Relaxed point defects in Nb4N3 (I4/mmm)

Each is one defect in a periodic cell, named by the atoms that it adds and removes. Nearby atoms may have rearranged, and its site needn't be the most stable one. Unless it was free, the lattice is the bulk crystal's, which may come from another functional.

One interstitial He atom (HeN6Nb8), relaxed in r2SCAN with the lattice free:
15
Lattice="0.0281 -0.0281 8.8851 2.1391 -2.1392 -13.3133 4.428 4.4279 0" pbc="T T T"
N 6.545 2.271 -13.249
Nb 6.488 2.328 -10.946
Nb 4.336 0.053 -10.815
Nb 6.562 2.254 -6.609
Nb 1.982 -0.025 -4.542
Nb 4.414 2.407 -4.542
He 3.827 0.562 -3.725
N 2.177 0.022 -2.266
N 4.366 2.212 -2.266
Nb 2.163 -0.021 0.003
Nb 4.41 2.226 0.003
N 2.137 0.015 2.175
N 4.374 2.251 2.175
N 2.231 2.158 4.608
Nb 2.218 2.17 6.78

One interstitial B atom (BN30Nb40), relaxed in r2SCAN with the lattice free:
71
Lattice="0 0 8.6622 -8.7953 4.3977 0 -4.3977 -8.7953 0" pbc="T T T"
Nb -8.783 -6.592 0.007
Nb -4.384 -6.587 0.007
N -13.175 -4.381 0.007
Nb -10.985 -4.388 0.007
N -8.782 -4.389 0.007
Nb -6.579 -4.389 0.007
N -4.388 -4.396 0.007
Nb -8.781 -2.186 0.007
Nb -4.424 -2.189 0.007
B -2.185 -2.19 0.007
Nb -10.981 -0.031 0.007
N -8.775 0.005 0.007
Nb -6.583 0.009 0.007
N -4.391 0.013 0.007
Nb -2.185 0.049 0.007
Nb -8.742 2.207 0.007
Nb -6.585 -6.578 2.109
Nb -10.979 -2.199 2.109
Nb -6.593 -2.192 2.109
Nb -6.574 2.21 2.109
N -8.78 -6.586 2.169
N -4.384 -6.587 2.167
N -10.979 -4.391 2.169
N -6.584 -4.386 2.169
N -8.784 -2.191 2.169
N -4.393 -2.189 2.171
Nb -2.185 -2.19 2.181
N -10.982 0 2.171
N -6.583 0.009 2.167
N -2.184 0.018 2.171
N -8.773 2.207 2.171
Nb -13.176 -4.386 2.271
Nb -8.782 -4.389 2.254
Nb -4.388 -4.391 2.271
Nb -8.779 0.006 2.271
Nb -4.387 0.013 2.271
Nb -8.784 -6.586 4.338
N -6.585 -6.578 4.338
Nb -4.384 -6.587 4.338
Nb -10.979 -4.387 4.338
Nb -6.585 -4.39 4.338
N -10.979 -2.199 4.338
Nb -8.78 -2.191 4.338
N -6.592 -2.191 4.338
Nb -4.401 -2.191 4.338
N -2.185 -2.19 4.338
Nb -10.979 -0.008 4.338
Nb -6.583 0.009 4.338
Nb -2.187 0.026 4.338
Nb -8.765 2.209 4.338
N -6.574 2.209 4.338
Nb -13.176 -4.386 6.404
Nb -8.782 -4.389 6.421
Nb -4.388 -4.391 6.404
Nb -8.779 0.006 6.404
Nb -4.387 0.013 6.404
N -8.78 -6.586 6.507
N -4.384 -6.587 6.508
N -10.979 -4.391 6.507
N -6.584 -4.386 6.507
N -8.784 -2.191 6.507
N -4.393 -2.189 6.504
Nb -2.185 -2.19 6.494
N -10.982 0 6.504
N -6.583 0.009 6.508
N -2.184 0.018 6.504
N -8.773 2.207 6.504
Nb -6.585 -6.578 6.566
Nb -10.979 -2.199 6.566
Nb -6.593 -2.192 6.566
Nb -6.574 2.21 6.566

One interstitial O atom (N30Nb40O), relaxed in r2SCAN with the lattice free:
71
Lattice="0 0 8.6582 -8.7927 4.3963 0 -4.3963 -8.7927 0" pbc="T T T"
Nb -6.614 -6.613 2.081
N -2.211 -4.37 2.141
Nb -10.971 -2.18 2.081
Nb -6.576 -2.218 2.081
N -4.37 -2.186 2.141
N -2.186 -0.027 2.141
N -8.819 2.185 2.141
Nb -6.613 2.218 2.081
N -4.396 -6.595 2.166
N -10.984 -4.375 2.168
Nb -8.793 -4.397 2.225
N -6.601 -4.418 2.168
N -8.771 -2.205 2.168
N -6.595 0 2.166
N -4.418 2.205 2.168
Nb -4.406 -4.384 2.254
Nb -2.198 -2.198 2.321
Nb -8.806 -0.01 2.254
Nb -4.383 0.009 2.254
Nb -8.783 4.383 2.254
N -6.597 -6.588 4.325
Nb -4.396 -6.595 4.325
Nb -10.999 -4.392 4.325
Nb -6.587 -4.402 4.325
N -10.989 -2.205 4.325
Nb -8.788 -2.191 4.325
N -6.601 -2.201 4.325
Nb -4.432 -2.202 4.325
N -2.198 -2.198 4.325
Nb -10.988 -0.036 4.325
Nb -6.595 0 4.325
Nb -2.201 0.035 4.325
Nb -8.757 2.201 4.325
N -6.588 2.2 4.325
Nb -4.401 2.19 4.325
Nb -2.198 -2.198 6.33
Nb -8.793 -4.397 6.426
Nb -4.406 -4.384 6.397
Nb -8.806 -0.01 6.397
Nb -4.383 0.009 6.397
Nb -8.783 4.383 6.397
N -4.396 -6.595 6.485
N -10.984 -4.375 6.483
N -6.601 -4.418 6.483
N -2.211 -4.37 6.51
N -8.771 -2.205 6.483
N -4.37 -2.186 6.51
N -6.595 0 6.485
N -2.186 -0.027 6.51
N -8.819 2.185 6.51
N -4.418 2.205 6.483
Nb -6.614 -6.613 6.57
Nb -10.971 -2.18 6.57
Nb -6.576 -2.218 6.57
Nb -6.613 2.218 6.57
Nb -4.396 -6.595 8.655
Nb -10.999 -4.414 8.655
N -8.793 -4.397 8.655
Nb -6.587 -4.379 8.655
N -4.388 -4.389 8.655
Nb -8.81 -2.191 8.655
Nb -4.588 -2.195 8.655
O -2.198 -2.198 8.655
Nb -10.994 -0.192 8.655
N -8.8 0.008 8.655
Nb -6.595 0 8.655
N -4.389 -0.009 8.655
N -0.009 -0.008 8.655
Nb -2.195 0.192 8.655
Nb -8.601 2.194 8.655
Nb -4.379 2.19 8.655

One interstitial F atom (FN30Nb40), relaxed in r2SCAN with the lattice free:
71
Lattice="0 0 8.6824 -8.8012 4.4006 0 -4.4006 -8.8012 0" pbc="T T T"
Nb -6.622 -6.62 2.1
N -2.217 -4.352 2.123
Nb -10.981 -2.182 2.1
Nb -6.582 -2.221 2.1
N -4.352 -2.184 2.123
N -2.183 -0.049 2.123
N -8.85 2.183 2.123
Nb -6.619 2.221 2.1
N -4.401 -6.601 2.175
N -10.99 -4.374 2.177
Nb -8.801 -4.401 2.223
N -6.612 -4.427 2.177
N -8.775 -2.212 2.177
N -6.601 0 2.175
N -4.427 2.211 2.177
Nb -4.409 -4.381 2.254
Nb -8.822 -0.009 2.254
Nb -4.38 0.008 2.254
Nb -8.793 4.38 2.254
Nb -2.2 -2.201 2.416
N -6.604 -6.591 4.338
Nb -4.401 -6.601 4.338
Nb -11.012 -4.388 4.338
Nb -6.59 -4.414 4.338
N -10.998 -2.211 4.338
Nb -8.788 -2.19 4.338
N -6.611 -2.204 4.338
Nb -4.457 -2.207 4.338
N -2.2 -2.201 4.338
Nb -10.995 -0.056 4.338
Nb -6.601 0 4.338
Nb -2.207 0.056 4.338
Nb -8.745 2.207 4.338
N -6.591 2.203 4.338
Nb -4.414 2.189 4.338
Nb -2.2 -2.201 6.259
Nb -4.409 -4.381 6.421
Nb -8.822 -0.009 6.421
Nb -4.38 0.008 6.421
Nb -8.793 4.38 6.421
N -4.401 -6.601 6.5
N -10.99 -4.374 6.498
Nb -8.801 -4.401 6.452
N -6.612 -4.427 6.498
N -8.775 -2.212 6.498
N -6.601 0 6.5
N -4.427 2.211 6.498
Nb -6.622 -6.62 6.576
N -2.217 -4.352 6.552
Nb -10.981 -2.182 6.576
Nb -6.582 -2.221 6.576
N -4.352 -2.184 6.552
N -2.183 -0.049 6.552
N -8.85 2.183 6.552
Nb -6.619 2.221 6.576
Nb -4.401 -6.601 8.679
Nb -11.002 -4.402 8.679
N -8.801 -4.401 8.679
Nb -6.6 -4.4 8.679
N -4.385 -4.387 8.679
Nb -8.802 -2.2 8.679
Nb -4.683 -2.202 8.679
F -2.2 -2.201 8.679
Nb -11 -0.283 8.679
N -8.815 0.015 8.679
Nb -6.601 0 8.679
N -4.387 -0.016 8.679
N -0.015 -0.014 8.679
Nb -2.202 0.282 8.679
Nb -8.519 2.202 8.679
Nb -4.4 2.199 8.679
